Relaxed surfaces of LaNdIrRhO6 (P21)

Miller indices refer to the conventional cell with roughly a = 5.4 Å, b = 5.8 Å, c = 7.9 Å, beta = 90.0°. A slab's termination, or an adsorbate's site, needn't be the most stable one. Unless it was free, the lattice is the bulk crystal's, which may come from another functional.

A (10-2) slab (8 Ir, 8 La, 8 Nd, 48 O and 8 Rh atoms), relaxed in r2SCAN:
80
Lattice="5.861 0 0 0 13.3687 0 0 0 28.0268" pbc="T T F"
O 4.338 5.706 7.821
O 0.972 5.158 7.927
O 3.205 3.273 8.309
Nd 5.483 3.476 8.445
La 0.488 9.681 8.491
Ir 5.719 6.597 8.69
O 1.707 7.749 8.792
O 2.646 10.486 8.766
Rh 0.368 0.159 8.938
O 2.017 0.966 8.857
O 4.678 8.297 9.341
Nd 2.676 5.489 9.438
O 5.634 11.732 9.647
O 4.59 0.984 9.798
Ir 2.993 2.232 9.928
Rh 2.877 8.871 10.079
La 3.258 12.204 10.114
O 1.193 3.255 10.277
O 0.512 6.134 10.501
O 4.181 3.839 10.609
O 1.061 9.487 10.972
O 3.135 7.19 11.246
O 4.011 10.072 11.412
Rh 0.067 4.498 11.598
Ir 5.777 11.101 11.612
La 0.318 1.057 11.741
Nd 5.355 7.856 11.736
O 2.711 1.47 11.887
O 1.708 12.138 11.887
O 4.67 12.685 12.365
O 1.713 5.018 12.67
O 5.645 2.925 12.915
O 4.719 5.623 12.908
Nd 2.412 9.844 13.133
La 3.295 3.388 13.228
Ir 2.901 6.599 13.172
Rh 2.877 13.274 13.221
O 1.145 7.712 13.477
O 0.126 10.472 13.543
O 4.04 8.247 13.853
O 1.109 0.503 14.174
O 4.075 1.038 14.549
O 3.056 11.646 14.483
La 0.365 5.362 14.799
Rh 5.808 8.844 14.806
Ir 5.831 2.151 14.855
Nd 5.343 12.275 14.894
O 1.788 3.126 15.119
O 2.715 5.825 15.112
O 4.643 3.732 15.357
O 1.74 9.433 15.662
O 5.641 7.28 16.139
O 4.638 9.981 16.14
Nd 2.425 0.894 16.29
La 3.248 7.693 16.286
Rh 2.998 4.252 16.429
Ir 2.846 11.018 16.414
O 1.08 12.047 16.615
O 0.205 1.56 16.781
O 3.992 12.631 17.055
O 1.251 4.911 17.418
O 3.442 2.616 17.526
O 4.123 5.495 17.75
La 0.327 9.915 17.913
Rh 5.808 13.248 17.948
Ir 0.063 6.518 18.099
O 1.66 7.765 18.229
O 2.703 10.386 18.38
Nd 5.606 3.26 18.589
O 1.748 0.453 18.686
Rh 3.299 8.591 19.089
O 4.637 1.001 19.235
O 4.948 7.783 19.17
Ir 2.789 2.153 19.337
O 5.576 11.633 19.26
La 3.419 12.438 19.536
Nd 2.552 5.273 19.582
O 0.275 5.477 19.717
O 3.902 3.592 20.099
O 1.407 3.044 20.206

A (10-2) slab (8 Ir, 8 La, 8 Nd, 48 O and 8 Rh atoms), relaxed in r2SCAN:
80
Lattice="5.861 0 0 0 13.3687 0 0 0 28.0268" pbc="T T F"
O 4.184 6.162 7.686
O 0.81 5.109 7.977
O 3.332 3.382 8.32
Nd 5.59 3.262 8.513
La 0.492 9.727 8.498
Ir 5.604 6.622 8.675
O 2.078 1.024 8.826
O 1.645 7.728 8.805
O 2.636 10.495 8.798
Rh 0.442 0.16 8.945
Nd 2.64 5.501 9.401
O 4.688 8.329 9.362
O 5.597 11.731 9.632
O 4.659 1.025 9.807
Ir 3.046 2.28 9.935
Rh 2.864 8.859 10.083
La 3.278 12.255 10.109
O 1.241 3.285 10.314
O 0.474 6.117 10.461
O 4.149 3.871 10.698
O 1.063 9.468 10.979
O 3.129 7.169 11.236
O 4.007 10.052 11.404
Rh 0.065 4.515 11.616
Ir 5.775 11.084 11.605
Nd 5.358 7.845 11.746
La 0.335 1.031 11.757
O 2.724 1.445 11.858
O 1.717 12.113 11.888
O 4.669 12.668 12.352
O 1.703 5.034 12.694
O 5.665 2.921 12.913
O 4.724 5.632 12.922
Nd 2.417 9.853 13.128
La 3.297 3.387 13.195
Ir 2.905 6.6 13.176
Rh 2.884 13.262 13.215
O 1.153 7.721 13.487
O 0.131 10.47 13.541
O 4.05 8.254 13.852
O 1.12 0.496 14.175
O 4.083 1.029 14.54
O 3.062 11.649 14.486
La 0.366 5.363 14.832
Rh 5.815 8.857 14.812
Ir 5.836 2.15 14.851
Nd 5.348 12.266 14.899
O 1.793 3.118 15.105
O 2.734 5.829 15.114
O 4.634 3.716 15.333
O 1.738 9.45 15.675
O 4.647 10.005 16.139
O 5.655 7.304 16.169
Nd 2.427 0.905 16.281
La 3.266 7.719 16.269
Rh 2.996 4.235 16.411
Ir 2.845 11.035 16.422
O 1.077 12.067 16.623
O 0.198 1.581 16.791
O 3.993 12.651 17.048
O 1.219 4.879 17.328
O 3.405 2.633 17.566
O 4.172 5.465 17.713
La 0.348 9.864 17.918
Rh 5.795 13.259 17.944
Ir 0.116 6.47 18.092
O 1.728 7.725 18.22
O 2.667 10.387 18.394
Nd 5.57 3.249 18.626
O 1.757 0.421 18.665
Rh 3.373 8.59 19.082
O 4.575 1.022 19.222
O 5.008 7.726 19.2
O 5.566 11.624 19.229
Ir 2.673 2.127 19.352
Nd 2.66 5.488 19.514
La 3.422 12.392 19.529
O 0.402 5.368 19.707
O 3.741 3.641 20.05
O 1.253 2.588 20.341

A (001) slab (8 Ir, 8 La, 8 Nd, 48 O and 8 Rh atoms), relaxed in r2SCAN:
80
Lattice="5.861 0 0 0 10.8193 0 0 0 31.3703" pbc="T T F"
O 5.661 7.267 7.81
O 2.739 8.912 7.788
La 3.376 6.712 8.093
La 0.441 9.45 8.066
O 1.706 0.307 9.36
O 4.636 5.044 9.373
O 4.732 10.398 9.52
O 1.823 5.796 9.578
Rh 5.833 6.707 9.793
Ir 2.897 9.486 9.778
Rh 5.844 1.312 9.912
Ir 2.912 4.047 9.928
O 4.059 7.769 10.208
O 1.125 8.45 10.202
O 4.133 2.434 10.346
O 1.209 2.952 10.334
Nd 2.537 1.445 11.694
Nd 5.476 3.95 11.68
O 0.208 0.676 11.797
O 3.153 4.738 11.762
O 0.191 6.197 11.785
Nd 2.444 6.961 11.774
Nd 5.38 9.273 11.768
O 3.126 10.026 11.763
O 4.105 2.377 13.264
O 1.168 3.028 13.263
O 4.085 7.776 13.311
O 1.149 8.456 13.313
Ir 0 1.356 13.679
Rh 2.933 4.065 13.675
Ir 5.85 6.757 13.737
Rh 2.92 9.485 13.724
O 1.772 0.368 14.103
O 4.704 5.067 14.106
O 1.779 5.775 14.09
O 4.713 10.477 14.082
La 3.347 1.245 15.677
O 5.708 1.89 15.659
O 2.77 3.518 15.652
La 0.416 4.176 15.67
La 3.347 6.658 15.7
O 5.7 7.317 15.718
O 2.777 8.944 15.711
La 0.416 9.589 15.693
O 1.783 0.357 17.288
O 4.709 5.06 17.28
O 1.774 5.768 17.264
O 4.703 10.467 17.268
Rh 5.851 1.349 17.647
Ir 2.919 4.077 17.633
Rh 0.002 6.769 17.695
Ir 2.93 9.478 17.692
O 4.079 2.379 18.057
O 1.154 3.058 18.06
O 4.098 7.806 18.108
O 1.174 8.457 18.107
O 0.196 0.809 19.608
Nd 2.45 1.561 19.602
Nd 5.375 3.873 19.596
O 3.121 4.638 19.585
O 0.223 6.097 19.608
O 3.138 10.159 19.573
Nd 2.546 6.884 19.69
Nd 5.467 9.389 19.677
O 4.139 7.882 21.036
O 1.202 8.401 21.024
O 4.055 2.384 21.168
O 1.129 3.065 21.163
Ir 5.842 6.787 21.443
Rh 2.913 9.522 21.458
Ir 5.828 1.348 21.592
Rh 2.902 4.127 21.577
O 4.754 5.039 21.792
O 1.802 0.436 21.85
O 1.705 5.791 21.997
O 4.636 10.527 22.01
La 3.371 1.384 23.304
La 0.445 4.123 23.278
O 5.67 1.922 23.582
O 2.731 3.568 23.56
